Relaxed surfaces of ScCoC (P42/mmc)

Miller indices refer to the conventional cell with roughly a = 3.5 Å, c = 6.0 Å. A slab's termination, or an adsorbate's site, needn't be the most stable one. Unless it was free, the lattice is the bulk crystal's, which may come from another functional.

A (101) slab (24 C, 24 Co and 24 Sc atoms), relaxed in r2SCAN with the first 28 atoms held:
72
Lattice="7.9658 0 0 1.6179 12.7266 0 0 0 24.1449" pbc="T T F"
Co 4.792 0.403 10.532
Co 3.205 3.585 10.532
Co 1.618 6.767 10.532
Co 7.997 9.948 10.532
Sc 2.007 1.001 11.302
Sc 8.386 4.183 11.302
Sc 6.799 7.364 11.302
Sc 5.212 10.546 11.302
C 0.015 0.008 12.072
C 3.998 0.008 12.072
Co 7.188 1.599 12.072
C 2.411 3.189 12.072
C 6.394 3.189 12.072
Co 5.601 4.78 12.072
C 0.824 6.371 12.072
C 4.807 6.371 12.072
Co 4.014 7.962 12.072
C 3.22 9.553 12.072
C 7.203 9.553 12.072
Co 2.427 11.144 12.072
Sc 4.403 2.196 12.843
Sc 2.816 5.378 12.843
Sc 1.229 8.559 12.843
Sc 7.608 11.741 12.843
Co 1.618 2.794 13.613
Co 7.997 5.975 13.613
Co 6.41 9.157 13.613
Co 4.823 12.339 13.613
Co 2.307 10.464 7.844
Co 3.412 8.271 7.851
C 4.179 10.021 8.199
Sc 3.52 1.733 8.408
Sc 1.954 4.886 8.426
Sc 8.333 8.158 8.408
Sc 6.595 11.286 8.423
C 2.414 7.104 8.845
C 8.706 10.398 8.831
C 5.482 0.737 8.854
C 3.943 3.913 8.862
C 1.602 0.703 9.049
C 7.953 3.963 9.044
C 6.353 7.237 9.041
Co 5.448 8.812 8.983
Co 3.945 11.759 8.97
Co 0.841 2.36 9.139
Co 7.222 5.632 9.14
Sc 5.955 2.963 9.698
Sc 4.41 6.09 9.743
Sc 9.11 12.565 9.728
Sc 2.639 9.269 9.981
Sc 3.802 9.836 14.164
Sc 0.413 0.289 14.402
Sc 6.834 3.416 14.447
Sc 5.297 6.54 14.417
Co 5.566 0.747 15.005
Co 3.981 4.019 15.006
C 4.836 2.415 15.101
C 3.221 5.675 15.096
C 8.053 11.868 15.103
Co 2.496 7.345 15.175
Co 8.958 10.294 15.162
C 0.88 2.465 15.283
C 7.306 5.642 15.29
C 5.7 8.707 15.314
C 4.027 12.002 15.3
Sc 2.869 1.492 15.719
Sc 1.303 4.646 15.737
Sc 7.812 7.82 15.722
Sc 6.074 10.948 15.737
C 2.261 9.084 15.945
Co 4.134 8.641 16.301
Co 3.028 10.834 16.294

A (101) slab with H added as an adsorbate (24 C, 24 Co, 1 H and 24 Sc atoms), relaxed in r2SCAN with the first 42 atoms held:
73
Lattice="7.9658 0 0 1.6179 12.7266 0 0 0 24.1449" pbc="T T F"
Co 3.412 8.271 6.601
Co 2.307 10.464 6.594
C 4.179 10.021 6.949
Sc 3.52 1.733 7.158
Sc 1.954 4.886 7.176
Sc 8.333 8.158 7.158
Sc 6.595 11.286 7.173
C 5.482 0.737 7.604
C 3.943 3.913 7.612
C 2.414 7.104 7.595
C 8.706 10.398 7.581
Co 5.448 8.812 7.733
Co 3.945 11.759 7.72
C 1.602 0.703 7.799
C 7.953 3.963 7.794
C 6.353 7.237 7.791
Co 0.841 2.36 7.889
Co 7.222 5.632 7.89
Sc 5.955 2.963 8.448
Sc 4.41 6.09 8.493
Sc 9.11 12.565 8.478
Sc 2.639 9.269 8.731
Co 4.792 0.403 9.282
Co 3.205 3.585 9.282
Co 1.618 6.767 9.282
Co 7.997 9.948 9.282
Sc 2.007 1.001 10.052
Sc 8.386 4.183 10.052
Sc 6.799 7.364 10.052
Sc 5.212 10.546 10.052
C 0.015 0.008 10.822
C 3.998 0.008 10.822
Co 7.188 1.599 10.822
C 2.411 3.189 10.822
C 6.394 3.189 10.822
Co 5.601 4.78 10.822
C 0.824 6.371 10.822
C 4.807 6.371 10.822
Co 4.014 7.962 10.822
C 3.22 9.553 10.822
C 7.203 9.553 10.822
Co 2.427 11.144 10.822
Sc 4.43 2.222 11.541
Sc 2.847 5.402 11.562
Sc 7.631 11.74 11.58
Sc 1.268 8.563 11.676
Co 1.612 2.808 12.369
Co 8.015 5.999 12.389
Co 6.512 9.142 12.439
Co 4.866 12.389 12.426
Sc 3.819 9.832 12.914
Sc 0.402 0.308 13.178
Sc 6.839 3.421 13.209
Sc 5.326 6.532 13.185
Co 5.505 0.768 13.701
Co 3.993 3.974 13.686
C 4.838 2.414 13.822
C 3.305 5.6 13.832
Co 2.633 7.252 13.896
Co 8.934 10.438 13.909
C 8.021 11.972 13.861
C 0.885 2.475 14.041
C 7.334 5.634 14.055
C 5.723 8.714 14.073
C 1.952 8.921 14.118
C 4.021 12.012 14.051
Sc 2.873 1.518 14.483
Sc 1.344 4.653 14.473
Sc 7.851 7.813 14.472
Sc 6.093 10.967 14.52
Co 4.181 8.663 15.084
Co 3.051 10.816 15.062
H 3.836 9.862 16.222

A (101) slab with H added as an adsorbate (24 C, 24 Co, 1 H and 24 Sc atoms, net moment 0.2 μB), relaxed in r2SCAN with the first 42 atoms held:
73
Lattice="7.9658 0 0 1.6179 12.7266 0 0 0 24.1449" pbc="T T F"
Co 3.412 8.271 6.601
Co 2.307 10.464 6.594
C 4.179 10.021 6.949
Sc 3.52 1.733 7.158
Sc 1.954 4.886 7.176
Sc 8.333 8.158 7.158
Sc 6.595 11.286 7.173
C 5.482 0.737 7.604
C 3.943 3.913 7.612
C 2.414 7.104 7.595
C 8.706 10.398 7.581
Co 5.448 8.812 7.733
Co 3.945 11.759 7.72
C 1.602 0.703 7.799
C 7.953 3.963 7.794
C 6.353 7.237 7.791
Co 0.841 2.36 7.889
Co 7.222 5.632 7.89
Sc 5.955 2.963 8.448
Sc 4.41 6.09 8.493
Sc 9.11 12.565 8.478
Sc 2.639 9.269 8.731
Co 4.792 0.403 9.282
Co 3.205 3.585 9.282
Co 1.618 6.767 9.282
Co 7.997 9.948 9.282
Sc 2.007 1.001 10.052
Sc 8.386 4.183 10.052
Sc 6.799 7.364 10.052
Sc 5.212 10.546 10.052
C 0.015 0.008 10.822
C 3.998 0.008 10.822
Co 7.188 1.599 10.822
C 2.411 3.189 10.822
C 6.394 3.189 10.822
Co 5.601 4.78 10.822
C 0.824 6.371 10.822
C 4.807 6.371 10.822
Co 4.014 7.962 10.822
C 3.22 9.553 10.822
C 7.203 9.553 10.822
Co 2.427 11.144 10.822
Sc 4.43 2.226 11.543
Sc 2.859 5.397 11.544
Sc 7.633 11.749 11.566
Sc 1.273 8.577 11.657
Co 1.617 2.8 12.364
Co 8.026 6.021 12.396
Co 4.871 12.393 12.423
Co 6.565 9.143 12.453
Sc 3.914 9.809 12.876
Sc 5.357 6.594 13.114
Sc 0.438 0.297 13.162
Sc 6.884 3.393 13.162
Co 5.552 0.801 13.697
Co 4.038 4.017 13.684
C 4.872 2.448 13.821
C 3.336 5.645 13.792
Co 2.626 7.281 13.845
C 8.03 11.98 13.833
Co 8.898 10.434 13.906
C 0.913 2.471 14.046
C 5.741 8.726 14.122
C 4.049 12.002 14.084
C 7.35 5.637 14.16
C 2.084 9 14.323
Sc 1.401 4.639 14.445
Sc 2.909 1.514 14.466
Sc 7.908 7.871 14.487
Sc 6.117 10.992 14.498
H 6.436 5.233 14.681
Co 2.987 10.727 14.907
Co 4.161 8.573 15.037

A (101) slab (24 C, 24 Co and 24 Sc atoms, net moment 0.5 μB), relaxed in r2SCAN with the first 42 atoms held:
72
Lattice="7.9658 0 0 1.6179 12.7266 0 0 0 24.1449" pbc="T T F"
Co 3.412 8.271 6.601
Co 2.307 10.464 6.594
C 4.179 10.021 6.949
Sc 3.52 1.733 7.158
Sc 1.954 4.886 7.176
Sc 8.333 8.158 7.158
Sc 6.595 11.286 7.173
C 5.482 0.737 7.604
C 3.943 3.913 7.612
C 2.414 7.104 7.595
C 8.706 10.398 7.581
Co 5.448 8.812 7.733
Co 3.945 11.759 7.72
C 1.602 0.703 7.799
C 7.953 3.963 7.794
C 6.353 7.237 7.791
Co 0.841 2.36 7.889
Co 7.222 5.632 7.89
Sc 5.955 2.963 8.448
Sc 4.41 6.09 8.493
Sc 9.11 12.565 8.478
Sc 2.639 9.269 8.731
Co 4.792 0.403 9.282
Co 3.205 3.585 9.282
Co 1.618 6.767 9.282
Co 7.997 9.948 9.282
Sc 2.007 1.001 10.052
Sc 8.386 4.183 10.052
Sc 6.799 7.364 10.052
Sc 5.212 10.546 10.052
C 0.015 0.008 10.822
C 3.998 0.008 10.822
Co 7.188 1.599 10.822
C 2.411 3.189 10.822
C 6.394 3.189 10.822
Co 5.601 4.78 10.822
C 0.824 6.371 10.822
C 4.807 6.371 10.822
Co 4.014 7.962 10.822
C 3.22 9.553 10.822
C 7.203 9.553 10.822
Co 2.427 11.144 10.822
Sc 4.43 2.225 11.541
Sc 2.848 5.402 11.557
Sc 7.63 11.747 11.562
Sc 1.271 8.57 11.67
Co 1.611 2.801 12.367
Co 8.029 6.013 12.401
Co 4.861 12.382 12.422
Co 6.555 9.145 12.452
Sc 3.907 9.776 12.879
Sc 0.415 0.297 13.162
Sc 6.844 3.424 13.211
Sc 5.35 6.532 13.174
Co 5.523 0.791 13.693
Co 3.991 3.99 13.689
C 4.838 2.432 13.825
C 3.298 5.618 13.819
C 8.015 11.983 13.832
Co 2.637 7.277 13.895
Co 8.863 10.427 13.884
C 0.893 2.467 14.041
C 7.348 5.629 14.061
C 5.736 8.711 14.12
C 4.028 11.982 14.073
C 2.022 8.988 14.245
Sc 2.882 1.495 14.469
Sc 1.351 4.641 14.478
Sc 7.872 7.819 14.486
Sc 6.104 10.989 14.493
Co 2.965 10.698 14.89
Co 4.177 8.551 15.063
